Relaxed structures: Fm-3m Ag(111) on P-3m1 SnS2(0001)

7 cells of Ag(111) on 4 of SnS2(0001), with [3-1-2] along [11-20]; the film is strained by −4.1% and −4.1% in the plane and +3.4% along its normal. The learned potential PET-MAD placed the film on the substrate, for up to three pairs of terminations. DFT then relaxed up to 6 Å on each side of the interface, with the rest of the substrate held and the rest of the film rigid, and the same atoms of each slab alone.

The interface (Ag35S32Sn16), relaxed in r2SCAN+rVV10:
83
Lattice="7.3279 0 0 -3.6639 6.3461 0 0 0 46.08" pbc="T T F"
S 1.834 1.06 6.592
S 5.498 1.06 6.592
S 0.002 4.234 6.592
S 3.666 4.234 6.592
Sn 0.002 0.003 8.057
Sn 3.666 0.003 8.057
Sn -1.83 3.176 8.057
Sn 1.834 3.176 8.057
S 0 2.118 9.52
S 3.664 2.118 9.52
S -1.832 5.291 9.52
S 1.832 5.291 9.52
S 1.832 1.058 12.517
S 5.496 1.058 12.517
S 0 4.231 12.517
S 3.664 4.231 12.517
Sn 0 0 13.981
Sn 3.664 0 13.981
Sn -1.832 3.173 13.981
Sn 1.832 3.173 13.981
S 0 2.115 15.445
S 3.664 2.115 15.445
S -1.832 5.288 15.445
S 1.832 5.288 15.445
S 1.832 1.058 18.445
S 5.496 1.058 18.445
S 0 4.231 18.445
S 3.664 4.231 18.445
Sn 0 0 19.909
Sn 3.664 0 19.909
Sn -1.832 3.173 19.909
Sn 1.832 3.173 19.909
S 0 2.115 21.373
S 3.664 2.115 21.373
S -1.832 5.288 21.373
S 1.832 5.288 21.373
S 1.833 1.055 24.329
S 5.501 1.065 24.345
S -0.011 4.225 24.345
S 3.67 4.221 24.346
Sn 0.002 0 25.784
Sn 1.831 3.167 25.784
Sn 5.493 3.171 25.812
Sn -0.003 6.343 25.781
S 1.828 5.286 27.304
S -0.003 2.105 27.376
S 3.652 2.115 27.373
S -1.829 5.295 27.373
Ag 3.356 0.717 29.782
Ag 5.975 1.618 29.77
Ag 1.254 2.524 29.78
Ag 3.874 3.427 29.777
Ag -0.835 4.346 29.777
Ag 1.785 5.246 29.821
Ag -2.925 6.146 29.787
Ag 6.494 0.103 32.193
Ag 1.778 1.009 32.191
Ag 4.404 1.912 32.198
Ag -0.319 2.829 32.196
Ag 2.299 3.721 32.189
Ag -2.416 4.628 32.199
Ag 0.204 5.543 32.19
Ag 4.904 0.378 34.615
Ag 0.193 1.285 34.615
Ag 2.81 2.192 34.615
Ag 5.428 3.098 34.615
Ag 0.717 4.005 34.615
Ag 3.334 4.911 34.615
Ag -1.377 5.818 34.615
Ag 3.339 0.68 37.039
Ag 5.956 1.587 37.039
Ag 1.245 2.493 37.039
Ag 3.862 3.4 37.039
Ag -0.848 4.307 37.039
Ag 1.769 5.213 37.039
Ag -2.942 6.12 37.039
Ag 6.479 0.076 39.493
Ag 1.768 0.983 39.493
Ag 4.386 1.889 39.493
Ag -0.325 2.796 39.493
Ag 2.292 3.703 39.493
Ag -2.419 4.609 39.493
Ag 0.198 5.516 39.493

The strained slab of Fm-3m Ag(111) alone (Ag35), relaxed in r2SCAN+rVV10:
35
Lattice="7.3279 0 0 -3.6639 6.3461 0 0 0 23.04" pbc="T T F"
Ag 3.349 0.703 6.643
Ag 5.966 1.61 6.643
Ag 1.255 2.516 6.643
Ag 3.872 3.423 6.643
Ag -0.839 4.33 6.643
Ag 1.779 5.236 6.643
Ag -2.932 6.143 6.643
Ag 6.489 0.101 9.096
Ag 1.779 1.007 9.096
Ag 4.396 1.914 9.096
Ag -0.315 2.82 9.096
Ag 2.302 3.727 9.096
Ag -2.409 4.633 9.096
Ag 0.208 5.54 9.096
Ag 4.917 0.405 11.52
Ag 0.206 1.311 11.52
Ag 2.823 2.218 11.52
Ag 5.441 3.124 11.52
Ag 0.73 4.031 11.52
Ag 3.347 4.938 11.52
Ag -1.364 5.844 11.52
Ag 3.352 0.707 13.944
Ag 5.969 1.613 13.944
Ag 1.258 2.52 13.944
Ag 3.875 3.426 13.944
Ag -0.835 4.333 13.944
Ag 1.782 5.24 13.944
Ag -2.929 6.146 13.944
Ag 6.492 0.102 16.397
Ag 1.782 1.009 16.397
Ag 4.399 1.916 16.397
Ag -0.312 2.822 16.397
Ag 2.305 3.729 16.397
Ag -2.406 4.635 16.397
Ag 0.211 5.542 16.397
